Relaxed point defects in SmMg16Al12 (I-43m)

Each is one defect in a periodic cell, named by the atoms that it adds and removes. Nearby atoms may have rearranged, and its site needn't be the most stable one. Unless it was free, the lattice is the bulk crystal's, which may come from another functional.

One interstitial H atom (Al12HMg16Sm), relaxed in r2SCAN with the lattice free:
30
Lattice="5.2542 5.2451 -5.2542 5.2542 5.2451 5.2542 5.2542 -5.245 5.2542" pbc="T T T"
Mg 3.379 3.361 -3.323
Al 6.288 4.301 -2.377
Mg 8.587 1.901 -1.869
Al 9.538 7.578 -0.934
Sm 10.509 0.008 0.008
H 5.255 2.631 0.008
Mg 6.779 3.761 0.387
Al 7.64 0.96 1.041
Al 9.568 2.929 0.98
Mg 5.671 -1.474 1.499
Mg 4.876 1.501 1.532
Mg 11.985 4.847 1.504
Mg 9.014 5.659 1.483
Mg 1.924 1.901 1.885
Al 9.604 0.94 2.954
Mg 7.132 3.361 3.34
Mg 10.888 6.746 3.739
Mg 3.78 -0.398 3.766
Mg 6.751 0.414 3.787
Mg 10.094 3.771 3.772
Al 8.125 6.205 4.229
Al 6.197 -2.316 4.29
Al 12.817 4.322 4.357
Mg 12 1.491 4.847
Mg 8.986 -1.484 4.883
Mg 9.019 1.491 5.678
Al 6.227 2.333 6.204
Al 8.202 4.322 6.168
Al 9.476 -0.944 7.647
Al 11.415 0.94 7.57
